Relaxed point defects in SbAsSe3 (Pnma)

Each is one defect in a periodic cell, named by the atoms that it adds and removes. Nearby atoms may have rearranged, and its site needn't be the most stable one. Unless it was free, the lattice is the bulk crystal's, which may come from another functional.

Pb in place of one Sb atom (As12PbSb11Se36, charge -1), relaxed in r2SCAN+rVV10:
60
Lattice="9.6193 0 0 0 11.6165 0 0 0 13.8664" pbc="T T T"
Se 7.995 6.768 0.346
Se 7.956 2.946 0.357
Se 7.961 10.592 0.355
As 3.463 6.77 0.723
As 3.333 2.873 0.778
As 3.339 10.655 0.788
Se 4.869 4.886 1.614
Se 4.868 8.751 1.617
Se 4.798 1.006 1.665
Sb 0.355 4.835 1.926
Sb 0.353 8.715 1.945
Pb 0.038 0.971 2.053
Se 1.986 6.781 2.915
Se 2.019 3.002 2.953
Se 2.021 10.571 2.961
Se 6.749 2.915 4.022
Se 6.745 6.788 4.011
Se 6.748 10.662 4.023
Sb 5.089 0.968 5.025
Sb 5.08 4.84 5.022
Sb 5.08 8.708 5.019
Se 0.03 1.018 5.304
Se 0.007 4.88 5.266
Se 0.007 8.762 5.269
As 8.208 2.881 6.198
As 8.192 6.751 6.177
As 8.21 10.625 6.199
Se 3.231 2.9 6.546
Se 3.227 6.771 6.541
Se 3.233 10.644 6.551
Se 6.398 0.975 7.313
Se 6.396 4.852 7.3
Se 6.399 8.718 7.297
As 1.425 0.991 7.685
As 1.415 4.859 7.67
As 1.417 8.741 7.672
Se 9.615 2.86 8.601
Se 9.612 6.732 8.581
Se 9.614 10.605 8.599
Sb 4.536 2.909 8.841
Sb 4.527 6.78 8.835
Sb 4.535 10.651 8.847
Se 2.885 0.961 9.841
Se 2.867 4.831 9.833
Se 2.864 8.702 9.836
Se 7.697 4.82 10.927
Se 7.691 8.703 10.924
Se 7.718 0.956 10.972
Sb 9.395 2.885 12.047
Sb 9.295 6.778 11.951
Sb 9.391 10.671 12.045
Se 4.778 2.863 12.161
Se 4.755 6.742 12.17
Se 4.771 10.622 12.164
As 6.191 0.981 13.064
As 6.219 4.849 13.071
As 6.216 8.739 13.069
Se 1.564 0.979 13.471
Se 1.598 4.852 13.484
Se 1.588 8.726 13.501

Pb in place of one Sb atom (As12PbSb11Se36, charge +1), loosely relaxed in r2SCAN+rVV10:
60
Lattice="9.6193 0 0 0 11.6165 0 0 0 13.8664" pbc="T T T"
Se 8.657 2.682 0.146
Se 7.926 10.577 0.322
Se 7.991 6.765 0.395
As 3.331 6.639 0.65
As 3.368 2.911 0.895
As 3.415 10.72 0.928
Se 4.846 4.778 1.629
Se 4.864 8.919 1.619
Se 4.885 1.031 1.705
Sb 0.348 8.649 1.911
Sb 0.367 4.784 1.954
Pb 9.59 0.833 2.529
Se 1.961 6.768 2.922
Se 1.99 2.938 3.027
Se 2.052 10.512 3.014
Se 6.723 2.911 4.001
Se 6.699 6.809 3.995
Se 6.792 10.668 4.062
Sb 5.019 4.859 5.044
Sb 5.12 8.722 4.992
Sb 5.067 0.976 5.062
Se 9.587 4.909 5.227
Se 0.027 8.774 5.316
Se 0.033 1.007 5.422
As 8.112 2.956 6.134
As 8.198 6.76 6.182
As 8.181 10.619 6.233
Se 3.23 2.887 6.543
Se 3.23 6.761 6.537
Se 3.194 10.67 6.6
Se 6.393 0.995 7.326
Se 6.399 4.843 7.272
Se 6.372 8.72 7.318
As 1.523 0.873 7.747
As 1.452 4.902 7.656
As 1.409 8.724 7.691
Se 9.587 2.876 8.494
Se 9.597 6.734 8.566
Se 0.038 10.572 8.653
Sb 4.542 2.904 8.83
Sb 4.529 6.769 8.84
Sb 4.575 10.627 8.852
Se 2.842 4.837 9.809
Se 2.91 0.953 9.885
Se 2.932 8.673 9.878
Se 7.667 0.964 10.824
Se 7.53 4.941 10.793
Se 7.725 8.71 10.953
Sb 9.283 3.027 11.251
Sb 9.326 6.856 12.026
Sb 9.361 10.734 12.004
Se 4.717 2.825 12.155
Se 4.79 6.556 12.227
Se 4.83 10.715 12.179
As 6.184 0.975 13.031
As 6.178 4.736 12.994
As 6.326 8.82 13.189
Se 0.979 1.286 13.533
Se 1.601 8.707 13.459
Se 1.718 4.906 13.554

Pb in place of one Sb atom (As12PbSb11Se36, charge +1), relaxed in HSE06:
60
Lattice="9.6193 0 0 0 11.6165 0 0 0 13.8664" pbc="T T T"
Se 8.691 2.71 0.104
Se 7.946 10.63 0.272
Se 8.008 6.796 0.447
As 3.412 6.418 0.57
As 3.35 2.839 1.007
As 3.425 10.82 0.955
Se 4.919 9.064 1.562
Se 4.81 4.683 1.669
Se 4.851 1.048 1.786
Sb 0.355 8.614 1.873
Sb 0.343 4.832 1.969
Pb 0.006 0.844 2.509
Se 1.862 6.765 2.934
Se 1.956 2.962 3.049
Se 2.069 10.471 2.966
Se 6.688 6.818 4.026
Se 6.663 2.905 4.073
Se 6.82 10.669 4.122
Sb 5.154 8.729 4.986
Sb 5.058 0.994 5.111
Sb 4.995 4.863 5.104
Se 9.504 4.889 5.215
Se 9.593 0.988 5.43
Se 0.007 8.792 5.35
As 8.092 2.982 6.172
As 8.185 6.752 6.169
As 8.179 10.623 6.222
Se 3.264 2.887 6.51
Se 3.246 6.759 6.567
Se 3.163 10.663 6.619
Se 6.41 4.854 7.272
Se 6.331 8.724 7.294
Se 6.357 0.994 7.355
As 1.547 0.798 7.735
As 1.427 4.899 7.686
As 1.387 8.7 7.692
Se 9.617 2.909 8.504
Se 9.601 6.718 8.557
Se 0.104 10.576 8.676
Sb 4.551 2.89 8.773
Sb 4.494 6.764 8.837
Sb 4.578 10.599 8.814
Se 2.958 0.951 9.823
Se 2.823 4.829 9.754
Se 2.94 8.661 9.853
Se 7.684 0.979 10.814
Se 7.478 4.93 10.79
Se 7.852 8.741 10.965
Sb 9.26 3.057 11.231
Sb 9.414 10.704 11.996
Se 4.724 2.803 12.09
Sb 9.349 6.939 12.136
Se 4.896 10.783 12.145
Se 4.763 6.403 12.267
As 6.231 1.044 12.887
As 6.219 4.621 12.885
As 6.324 8.986 13.27
Se 1.531 8.71 13.405
Se 0.949 1.302 13.534
Se 1.704 4.873 13.596

Pb in place of one Sb atom (As12PbSb11Se36, charge -1), relaxed in HSE06:
60
Lattice="9.6193 0 0 0 11.6165 0 0 0 13.8664" pbc="T T T"
Se 7.982 6.766 0.34
Se 7.96 2.956 0.366
Se 7.958 10.577 0.363
As 3.468 6.767 0.706
As 3.323 2.865 0.779
As 3.328 10.65 0.797
Se 4.834 4.886 1.594
Se 4.832 8.75 1.596
Se 4.756 1 1.66
Sb 0.382 4.859 1.899
Sb 0.38 8.698 1.916
Pb 0.038 0.97 2.018
Se 2.006 3.024 2.911
Se 1.984 6.784 2.879
Se 2.006 10.544 2.927
Se 6.74 2.911 4.063
Se 6.734 6.787 4.057
Se 6.742 10.664 4.062
Sb 5.11 8.715 5.05
Sb 5.117 0.969 5.059
Sb 5.108 4.841 5.053
Se 9.601 1.016 5.322
Se 9.586 4.878 5.286
Se 9.589 8.762 5.287
As 8.198 2.878 6.21
As 8.187 6.746 6.19
As 8.197 10.613 6.21
Se 3.236 2.897 6.548
Se 3.237 6.766 6.545
Se 3.236 10.635 6.552
Se 6.394 0.98 7.314
Se 6.393 4.861 7.301
Se 6.395 8.721 7.299
As 1.436 0.996 7.67
As 1.422 4.867 7.658
As 1.425 8.745 7.659
Se 0.038 2.861 8.579
Se 0.031 6.734 8.565
Se 0.037 10.607 8.576
Sb 4.508 2.906 8.811
Sb 4.499 6.776 8.808
Sb 4.507 10.65 8.815
Se 2.893 0.961 9.805
Se 2.877 4.832 9.793
Se 2.877 8.703 9.795
Se 7.746 0.956 11.019
Se 7.711 4.822 10.963
Se 7.709 8.707 10.958
Sb 9.259 6.777 11.974
Sb 9.381 2.885 12.089
Sb 9.376 10.669 12.088
Se 4.814 2.86 12.164
Se 4.787 6.742 12.187
Se 4.812 10.632 12.166
As 6.201 0.986 13.052
As 6.228 4.849 13.064
As 6.227 8.748 13.06
Se 1.546 0.984 13.468
Se 1.595 4.85 13.488
Se 1.581 8.73 13.505

Pb in place of one Sb atom (As12PbSb11Se36, atomic moments summing to 0.7 μB), relaxed in HSE06:
60
Lattice="9.6193 0 0 0 11.6165 0 0 0 13.8664" pbc="T T T"
Se 7.978 6.765 0.338
Se 7.96 2.959 0.364
Se 7.958 10.571 0.361
As 3.471 6.764 0.708
As 3.334 2.863 0.775
As 3.34 10.649 0.789
Se 4.837 4.886 1.597
Se 4.836 8.749 1.6
Se 4.751 0.994 1.67
Sb 0.387 4.84 1.901
Sb 0.383 8.687 1.914
Pb 0.025 0.961 2.033
Se 2.016 3.012 2.901
Se 1.998 6.77 2.862
Se 2.016 10.527 2.913
Se 6.737 2.907 4.062
Se 6.731 6.785 4.054
Se 6.739 10.661 4.062
Sb 5.121 0.968 5.073
Sb 5.113 4.84 5.067
Sb 5.116 8.712 5.069
Se 9.609 1.013 5.325
Se 9.596 4.878 5.283
Se 9.599 8.761 5.284
As 8.197 2.877 6.205
As 8.189 6.743 6.182
As 8.196 10.615 6.205
Se 3.23 2.896 6.537
Se 3.228 6.765 6.532
Se 3.229 10.635 6.538
Se 6.402 0.98 7.322
Se 6.4 4.861 7.308
Se 6.403 8.717 7.311
As 1.435 0.997 7.68
As 1.424 4.867 7.665
As 1.426 8.747 7.666
Se 0.031 2.861 8.583
Se 0.024 6.734 8.565
Se 0.029 10.607 8.581
Sb 4.502 2.905 8.793
Sb 4.497 6.777 8.788
Sb 4.504 10.649 8.79
Se 2.9 0.962 9.805
Se 2.883 4.836 9.792
Se 2.884 8.705 9.794
Se 7.728 0.969 11.036
Se 7.695 4.842 10.973
Se 7.698 8.735 10.973
Sb 9.255 6.794 11.974
Sb 9.376 2.898 12.084
Sb 9.379 10.682 12.091
Se 4.814 2.862 12.159
Se 4.79 6.743 12.177
Se 4.812 10.631 12.163
As 6.185 0.985 13.061
As 6.217 4.853 13.071
As 6.217 8.747 13.072
Se 1.553 0.986 13.471
Se 1.599 4.855 13.489
Se 1.584 8.731 13.5
